Relaxed surfaces of AgSbTe (Pnma)

Miller indices refer to the conventional cell with roughly a = 13.9 Å, b = 4.5 Å, c = 6.6 Å. A slab's termination, or an adsorbate's site, needn't be the most stable one. Unless it was free, the lattice is the bulk crystal's, which may come from another functional.

A (100) slab (4 Ag, 4 Sb and 4 Te atoms), relaxed in r2SCAN:
12
Lattice="4.5639 0 0 0 6.5316 0 0 0 25.6918" pbc="T T F"
Te 1.141 2.123 7.197
Ag 3.423 3.45 7.811
Sb 3.423 5.747 9.257
Sb 1.141 0.994 9.724
Te 3.423 4.423 11.707
Ag 1.141 2.868 11.78
Ag 3.423 6.134 13.912
Te 1.141 1.157 13.985
Sb 3.423 4.259 15.968
Sb 1.141 2.481 16.435
Ag 1.141 0.184 17.881
Te 3.423 5.388 18.495

A (010) slab (12 Ag, 12 Sb and 12 Te atoms), relaxed in r2SCAN:
36
Lattice="6.5316 0 0 0 13.4164 0 0 0 25.8098" pbc="T T F"
Te 5.681 1.908 7.031
Te 4.116 8.617 7.031
Sb 5.859 6.486 7.229
Sb 3.939 13.194 7.229
Ag 4.505 4.192 7.998
Ag 5.293 10.901 7.998
Te 2.157 4.497 9.389
Te 1.108 11.206 9.389
Sb 2.337 0.315 9.493
Ag 0.323 2.312 9.473
Sb 0.929 7.023 9.493
Ag 2.942 9.02 9.473
Ag 3.735 4.433 11.657
Ag 6.062 11.142 11.657
Te 5.448 2.21 11.832
Sb 5.666 6.458 11.777
Te 4.349 8.919 11.832
Sb 4.131 13.166 11.777
Sb 2.4 0.25 14.033
Te 2.182 4.498 13.978
Sb 0.865 6.958 14.033
Te 1.083 11.206 13.978
Ag 0.47 2.275 14.153
Ag 2.796 8.983 14.153
Ag 3.589 4.397 16.337
Sb 5.603 6.393 16.317
Ag 6.208 11.105 16.337
Sb 4.195 13.102 16.317
Te 5.423 2.211 16.421
Te 4.374 8.919 16.421
Ag 1.239 2.516 17.812
Ag 2.027 9.224 17.812
Sb 2.593 0.222 18.581
Sb 0.673 6.93 18.581
Te 2.415 4.8 18.779
Te 0.85 11.508 18.779

A (210) slab (12 Ag, 12 Sb and 12 Te atoms), relaxed in r2SCAN with the first 16 atoms held:
36
Lattice="6.5316 0 0 0 16.227 0 0 0 25.2693" pbc="T T F"
Sb 2.379 8.099 10.523
Sb 0.887 16.213 10.523
Ag 6.047 4.705 10.973
Ag 3.751 12.819 10.973
Ag 2.781 1.665 11.665
Ag 0.485 9.778 11.665
Sb 4.153 6.384 12.116
Sb 5.645 14.498 12.116
Te 1.071 3.496 12.911
Te 2.194 11.609 12.911
Te 4.337 0.307 13.501
Te 5.46 8.42 13.501
Sb 2.379 5.532 14.296
Sb 0.887 13.645 14.296
Ag 6.047 2.138 14.747
Ag 3.751 10.251 14.747
Sb 6.004 0.896 8.254
Sb 3.793 9.01 8.254
Ag 5.95 7.524 8.51
Ag 3.848 15.637 8.51
Ag 4.198 5.449 8.863
Ag 5.599 13.563 8.863
Te 1.407 5.861 9.095
Te 1.859 13.975 9.095
Te 4.381 2.775 9.612
Te 5.416 10.889 9.612
Ag 0.539 7.374 15.519
Ag 2.727 15.487 15.519
Sb 4.039 3.745 15.851
Sb 5.758 11.858 15.851
Te 0.944 1.03 16.861
Te 2.322 9.144 16.861
Te 6.021 5.31 17.212
Te 3.776 13.424 17.212
Sb 1.772 3.482 17.782
Sb 1.494 11.595 17.782
